Relaxed structures from a DFT study of hfac adsorbed on Ir(111)

They can include metastable forms and reference structures, such as a clean host or a free molecule. Learned potentials proposed many of the starting structures, and made any amorphous part.

A slab (C5F6HIr150O2), relaxed in rev-vdW-DF2 with the first 100 atoms held:
164
Lattice="13.643 0 0 -6.8215 11.8152 0 0 0 30" pbc="T T F"
Ir 1.364 0.788 6
Ir 4.093 0.788 6
Ir 6.821 0.788 6
Ir 9.55 0.788 6
Ir 12.279 0.788 6
Ir 0 3.151 6
Ir 2.729 3.151 6
Ir 5.457 3.151 6
Ir 8.186 3.151 6
Ir 10.914 3.151 6
Ir -1.364 5.514 6
Ir 1.364 5.514 6
Ir 4.093 5.514 6
Ir 6.822 5.514 6
Ir 9.55 5.514 6
Ir -2.729 7.877 6
Ir 0 7.877 6
Ir 2.729 7.877 6
Ir 5.457 7.877 6
Ir 8.186 7.877 6
Ir -4.093 10.24 6
Ir -1.364 10.24 6
Ir 1.364 10.24 6
Ir 4.093 10.24 6
Ir 6.822 10.24 6
Ir 0 0 8.228
Ir 2.729 0 8.228
Ir 5.457 0 8.228
Ir 8.186 0 8.228
Ir 10.914 0 8.228
Ir -1.364 2.363 8.228
Ir 1.364 2.363 8.228
Ir 4.093 2.363 8.228
Ir 6.822 2.363 8.228
Ir 9.55 2.363 8.228
Ir -2.729 4.726 8.228
Ir 0 4.726 8.228
Ir 2.729 4.726 8.228
Ir 5.457 4.726 8.228
Ir 8.186 4.726 8.228
Ir -4.093 7.089 8.228
Ir -1.364 7.089 8.228
Ir 1.364 7.089 8.228
Ir 4.093 7.089 8.228
Ir 6.821 7.089 8.228
Ir -5.457 9.452 8.228
Ir -2.729 9.452 8.228
Ir 0 9.452 8.228
Ir 2.729 9.452 8.228
Ir 5.457 9.452 8.228
Ir 0 1.575 10.456
Ir 2.729 1.575 10.456
Ir 5.457 1.575 10.456
Ir 8.186 1.575 10.456
Ir 10.914 1.575 10.456
Ir -1.364 3.938 10.456
Ir 1.364 3.938 10.456
Ir 4.093 3.938 10.456
Ir 6.822 3.938 10.456
Ir 9.55 3.938 10.456
Ir -2.729 6.301 10.456
Ir 0 6.301 10.456
Ir 2.729 6.301 10.456
Ir 5.457 6.301 10.456
Ir 8.186 6.301 10.456
Ir -4.093 8.665 10.456
Ir -1.364 8.665 10.456
Ir 1.364 8.665 10.456
Ir 4.093 8.665 10.456
Ir 6.821 8.665 10.456
Ir -5.457 11.027 10.456
Ir -2.729 11.027 10.456
Ir 0 11.027 10.456
Ir 2.729 11.027 10.456
Ir 5.457 11.027 10.456
Ir 1.364 0.788 12.684
Ir 4.093 0.788 12.684
Ir 6.821 0.788 12.684
Ir 9.55 0.788 12.684
Ir 12.279 0.788 12.684
Ir 0 3.151 12.684
Ir 2.729 3.151 12.684
Ir 5.457 3.151 12.684
Ir 8.186 3.151 12.684
Ir 10.914 3.151 12.684
Ir -1.364 5.514 12.684
Ir 1.364 5.514 12.684
Ir 4.093 5.514 12.684
Ir 6.822 5.514 12.684
Ir 9.55 5.514 12.684
Ir -2.729 7.877 12.684
Ir 0 7.877 12.684
Ir 2.729 7.877 12.684
Ir 5.457 7.877 12.684
Ir 8.186 7.877 12.684
Ir -4.093 10.24 12.684
Ir -1.364 10.24 12.684
Ir 1.364 10.24 12.684
Ir 4.093 10.24 12.684
Ir 6.822 10.24 12.684
Ir 1.362 2.358 14.889
Ir 4.093 2.363 14.894
Ir 6.826 2.365 14.896
Ir 9.556 2.367 14.898
Ir 12.278 2.362 14.899
Ir -2.724 4.744 14.914
Ir -0.001 4.737 14.908
Ir 2.728 4.727 14.896
Ir 5.462 4.727 14.9
Ir 8.195 4.731 14.9
Ir -4.077 7.089 14.904
Ir -1.364 7.101 14.919
Ir 4.09 7.088 14.898
Ir 6.829 7.088 14.903
Ir -5.453 9.446 14.901
Ir -2.714 9.444 14.922
Ir -0.004 9.447 14.914
Ir 5.45 9.447 14.898
Ir -4.093 11.811 14.897
Ir -1.367 11.813 14.893
Ir 1.367 11.812 14.899
Ir 4.091 11.807 14.892
Ir 6.82 11.806 14.891
Ir 1.342 7.097 14.958
Ir 2.696 9.429 14.95
Ir 0.001 1.556 17.078
Ir 2.726 1.572 17.084
Ir 5.453 1.591 17.077
Ir 8.195 1.592 17.083
Ir 10.905 1.553 17.086
Ir -1.368 3.876 17.064
Ir 1.387 3.896 17.068
Ir 4.098 3.936 17.085
Ir 6.825 3.941 17.081
Ir 9.547 3.936 17.087
Ir 0.024 6.203 17.099
Ir 2.768 6.285 17.078
Ir 5.468 6.295 17.09
Ir 8.196 6.3 17.085
Ir -4.129 8.671 17.071
Ir 4.104 8.656 17.086
Ir 6.81 8.664 17.087
Ir -5.468 11.028 17.081
Ir 2.733 11.036 17.084
Ir 5.456 11.02 17.081
Ir -2.751 11.059 17.076
Ir 0.009 11.097 17.059
Ir -2.71 6.285 17.207
Ir 1.348 8.646 17.183
Ir -1.409 8.753 17.245
O -0.472 5.965 19.033
C -1.726 6.513 19.147
C -1.705 8.002 19.242
O 0.758 8.525 19.157
C -0.531 8.862 19.282
H -2.593 8.434 19.712
F 0.163 11.094 19.876
F -2.553 4.511 20.177
C -0.695 10.094 20.199
F -1.947 10.611 20.195
C -2.486 5.851 20.309
F 9.893 6.33 20.416
F -1.857 6.114 21.482
F -0.413 9.721 21.466

A slab (C5F6HIr150O2), relaxed in rev-vdW-DF2 with the first 100 atoms held:
164
Lattice="13.643 0 0 -6.8215 11.8152 0 0 0 30" pbc="T T F"
Ir 1.364 0.788 6
Ir 4.093 0.788 6
Ir 6.821 0.788 6
Ir 9.55 0.788 6
Ir 12.279 0.788 6
Ir 0 3.151 6
Ir 2.729 3.151 6
Ir 5.457 3.151 6
Ir 8.186 3.151 6
Ir 10.914 3.151 6
Ir -1.364 5.514 6
Ir 1.364 5.514 6
Ir 4.093 5.514 6
Ir 6.822 5.514 6
Ir 9.55 5.514 6
Ir -2.729 7.877 6
Ir 0 7.877 6
Ir 2.729 7.877 6
Ir 5.457 7.877 6
Ir 8.186 7.877 6
Ir -4.093 10.24 6
Ir -1.364 10.24 6
Ir 1.364 10.24 6
Ir 4.093 10.24 6
Ir 6.822 10.24 6
Ir 0 0 8.228
Ir 2.729 0 8.228
Ir 5.457 0 8.228
Ir 8.186 0 8.228
Ir 10.914 0 8.228
Ir -1.364 2.363 8.228
Ir 1.364 2.363 8.228
Ir 4.093 2.363 8.228
Ir 6.822 2.363 8.228
Ir 9.55 2.363 8.228
Ir -2.729 4.726 8.228
Ir 0 4.726 8.228
Ir 2.729 4.726 8.228
Ir 5.457 4.726 8.228
Ir 8.186 4.726 8.228
Ir -4.093 7.089 8.228
Ir -1.364 7.089 8.228
Ir 1.364 7.089 8.228
Ir 4.093 7.089 8.228
Ir 6.821 7.089 8.228
Ir -5.457 9.452 8.228
Ir -2.729 9.452 8.228
Ir 0 9.452 8.228
Ir 2.729 9.452 8.228
Ir 5.457 9.452 8.228
Ir 0 1.575 10.456
Ir 2.729 1.575 10.456
Ir 5.457 1.575 10.456
Ir 8.186 1.575 10.456
Ir 10.914 1.575 10.456
Ir -1.364 3.938 10.456
Ir 1.364 3.938 10.456
Ir 4.093 3.938 10.456
Ir 6.822 3.938 10.456
Ir 9.55 3.938 10.456
Ir -2.729 6.301 10.456
Ir 0 6.301 10.456
Ir 2.729 6.301 10.456
Ir 5.457 6.301 10.456
Ir 8.186 6.301 10.456
Ir -4.093 8.665 10.456
Ir -1.364 8.665 10.456
Ir 1.364 8.665 10.456
Ir 4.093 8.665 10.456
Ir 6.821 8.665 10.456
Ir -5.457 11.027 10.456
Ir -2.729 11.027 10.456
Ir 0 11.027 10.456
Ir 2.729 11.027 10.456
Ir 5.457 11.027 10.456
Ir 1.364 0.788 12.684
Ir 4.093 0.788 12.684
Ir 6.821 0.788 12.684
Ir 9.55 0.788 12.684
Ir 12.279 0.788 12.684
Ir 0 3.151 12.684
Ir 2.729 3.151 12.684
Ir 5.457 3.151 12.684
Ir 8.186 3.151 12.684
Ir 10.914 3.151 12.684
Ir -1.364 5.514 12.684
Ir 1.364 5.514 12.684
Ir 4.093 5.514 12.684
Ir 6.822 5.514 12.684
Ir 9.55 5.514 12.684
Ir -2.729 7.877 12.684
Ir 0 7.877 12.684
Ir 2.729 7.877 12.684
Ir 5.457 7.877 12.684
Ir 8.186 7.877 12.684
Ir -4.093 10.24 12.684
Ir -1.364 10.24 12.684
Ir 1.364 10.24 12.684
Ir 4.093 10.24 12.684
Ir 6.822 10.24 12.684
Ir 5.462 0 14.9
Ir 8.189 0.003 14.904
Ir 10.912 0.004 14.902
Ir -1.365 2.377 14.921
Ir 1.363 2.359 14.893
Ir 4.099 2.362 14.895
Ir 6.832 2.365 14.9
Ir 9.56 2.374 14.905
Ir -2.716 4.718 14.919
Ir -0.007 4.722 14.914
Ir 2.727 4.726 14.899
Ir 5.466 4.727 14.897
Ir 8.205 4.718 14.913
Ir -4.081 7.082 14.906
Ir 4.085 7.089 14.893
Ir 6.823 7.086 14.899
Ir -2.726 9.449 14.897
Ir 0 9.448 14.899
Ir 2.721 9.446 14.898
Ir 8.183 9.45 14.889
Ir 5.45 9.453 14.892
Ir -4.091 11.813 14.894
Ir 6.819 11.813 14.897
Ir -1.365 7.064 14.956
Ir 1.33 7.07 14.95
Ir 0.016 1.539 17.075
Ir 10.904 1.535 17.074
Ir 2.741 1.563 17.076
Ir 5.46 1.579 17.082
Ir 8.187 1.582 17.089
Ir 1.422 3.914 17.057
Ir 4.111 3.937 17.081
Ir 6.82 3.935 17.083
Ir 2.737 6.301 17.081
Ir 5.434 6.306 17.084
Ir 8.134 6.327 17.064
Ir -2.797 6.374 17.097
Ir -4.116 8.706 17.068
Ir -1.36 8.71 17.081
Ir 1.362 8.681 17.091
Ir 4.088 8.664 17.081
Ir 6.805 8.674 17.078
Ir -5.461 11.027 17.084
Ir -2.727 11.034 17.084
Ir 0.003 11.039 17.09
Ir 2.721 11.018 17.088
Ir 5.454 11.018 17.083
Ir -1.314 3.854 17.248
Ir 9.545 3.966 17.204
Ir -0.021 6.297 17.181
O -3.266 6.063 19.029
C 10.232 4.702 19.145
C -2.111 3.978 19.242
O -0.425 5.851 19.155
C -0.778 4.565 19.282
H 11.463 2.995 19.716
F 1.502 4.052 19.88
F 0.028 2.467 20.201
C 0.206 3.81 20.202
F 8.081 4.978 20.172
C 9.278 4.371 20.306
F 9.067 3.037 20.415
F 0.022 4.245 21.467
F 9.816 4.79 21.48

A slab (C5F6HIr150O2), relaxed in rev-vdW-DF2 with the first 100 atoms held:
164
Lattice="13.643 0 0 -6.8215 11.8152 0 0 0 30" pbc="T T F"
Ir 1.364 0.788 6
Ir 4.093 0.788 6
Ir 6.821 0.788 6
Ir 9.55 0.788 6
Ir 12.279 0.788 6
Ir 0 3.151 6
Ir 2.729 3.151 6
Ir 5.457 3.151 6
Ir 8.186 3.151 6
Ir 10.914 3.151 6
Ir -1.364 5.514 6
Ir 1.364 5.514 6
Ir 4.093 5.514 6
Ir 6.822 5.514 6
Ir 9.55 5.514 6
Ir -2.729 7.877 6
Ir 0 7.877 6
Ir 2.729 7.877 6
Ir 5.457 7.877 6
Ir 8.186 7.877 6
Ir -4.093 10.24 6
Ir -1.364 10.24 6
Ir 1.364 10.24 6
Ir 4.093 10.24 6
Ir 6.822 10.24 6
Ir 0 0 8.228
Ir 2.729 0 8.228
Ir 5.457 0 8.228
Ir 8.186 0 8.228
Ir 10.914 0 8.228
Ir -1.364 2.363 8.228
Ir 1.364 2.363 8.228
Ir 4.093 2.363 8.228
Ir 6.822 2.363 8.228
Ir 9.55 2.363 8.228
Ir -2.729 4.726 8.228
Ir 0 4.726 8.228
Ir 2.729 4.726 8.228
Ir 5.457 4.726 8.228
Ir 8.186 4.726 8.228
Ir -4.093 7.089 8.228
Ir -1.364 7.089 8.228
Ir 1.364 7.089 8.228
Ir 4.093 7.089 8.228
Ir 6.821 7.089 8.228
Ir -5.457 9.452 8.228
Ir -2.729 9.452 8.228
Ir 0 9.452 8.228
Ir 2.729 9.452 8.228
Ir 5.457 9.452 8.228
Ir 0 1.575 10.456
Ir 2.729 1.575 10.456
Ir 5.457 1.575 10.456
Ir 8.186 1.575 10.456
Ir 10.914 1.575 10.456
Ir -1.364 3.938 10.456
Ir 1.364 3.938 10.456
Ir 4.093 3.938 10.456
Ir 6.822 3.938 10.456
Ir 9.55 3.938 10.456
Ir -2.729 6.301 10.456
Ir 0 6.301 10.456
Ir 2.729 6.301 10.456
Ir 5.457 6.301 10.456
Ir 8.186 6.301 10.456
Ir -4.093 8.665 10.456
Ir -1.364 8.665 10.456
Ir 1.364 8.665 10.456
Ir 4.093 8.665 10.456
Ir 6.821 8.665 10.456
Ir -5.457 11.027 10.456
Ir -2.729 11.027 10.456
Ir 0 11.027 10.456
Ir 2.729 11.027 10.456
Ir 5.457 11.027 10.456
Ir 1.364 0.788 12.684
Ir 4.093 0.788 12.684
Ir 6.821 0.788 12.684
Ir 9.55 0.788 12.684
Ir 12.279 0.788 12.684
Ir 0 3.151 12.684
Ir 2.729 3.151 12.684
Ir 5.457 3.151 12.684
Ir 8.186 3.151 12.684
Ir 10.914 3.151 12.684
Ir -1.364 5.514 12.684
Ir 1.364 5.514 12.684
Ir 4.093 5.514 12.684
Ir 6.822 5.514 12.684
Ir 9.55 5.514 12.684
Ir -2.729 7.877 12.684
Ir 0 7.877 12.684
Ir 2.729 7.877 12.684
Ir 5.457 7.877 12.684
Ir 8.186 7.877 12.684
Ir -4.093 10.24 12.684
Ir -1.364 10.24 12.684
Ir 1.364 10.24 12.684
Ir 4.093 10.24 12.684
Ir 6.822 10.24 12.684
Ir 5.45 0 14.892
Ir -1.36 2.363 14.9
Ir 1.367 2.366 14.903
Ir 4.09 2.367 14.902
Ir 6.819 2.361 14.897
Ir 9.552 2.36 14.894
Ir -2.722 4.725 14.895
Ir 0.011 4.728 14.9
Ir 2.738 4.737 14.905
Ir 5.457 4.739 14.921
Ir 8.184 4.722 14.893
Ir -1.356 7.09 14.897
Ir 1.384 7.081 14.912
Ir 4.105 7.08 14.919
Ir 6.814 7.085 14.914
Ir 9.548 7.089 14.899
Ir 0.002 9.449 14.899
Ir 2.741 9.445 14.906
Ir -2.736 9.452 14.893
Ir -4.1 11.809 14.898
Ir 1.361 11.813 14.889
Ir 4.095 11.812 14.897
Ir 6.821 11.811 14.899
Ir 5.456 9.426 14.957
Ir 8.152 9.433 14.95
Ir 0.003 1.587 17.09
Ir 2.721 1.565 17.088
Ir 5.453 1.565 17.083
Ir 8.182 1.574 17.084
Ir 10.916 1.582 17.084
Ir -1.362 3.942 17.082
Ir 1.365 3.945 17.089
Ir 4.082 3.897 17.074
Ir 6.837 3.902 17.074
Ir 9.562 3.926 17.076
Ir -2.711 6.3 17.081
Ir -0.001 6.297 17.083
Ir 8.244 6.277 17.057
Ir -4.085 8.664 17.081
Ir -1.388 8.668 17.084
Ir 1.313 8.69 17.064
Ir 4.025 8.737 17.098
Ir -5.46 11.043 17.091
Ir -2.734 11.026 17.081
Ir -0.016 11.037 17.078
Ir 2.705 11.068 17.068
Ir 5.461 11.072 17.082
Ir 5.507 6.216 17.247
Ir 2.723 6.329 17.202
Ir 6.8 8.659 17.182
O 3.556 8.424 19.031
C 3.409 7.062 19.144
C 4.71 6.337 19.241
O 6.397 8.208 19.156
C 6.044 6.923 19.28
H 4.639 5.353 19.713
F 8.324 6.403 19.877
F 6.845 4.822 20.198
C 7.027 6.165 20.199
F 1.257 7.337 20.17
C 2.454 6.731 20.305
F 2.244 5.396 20.412
F 6.845 6.599 21.465
F 2.991 7.149 21.479
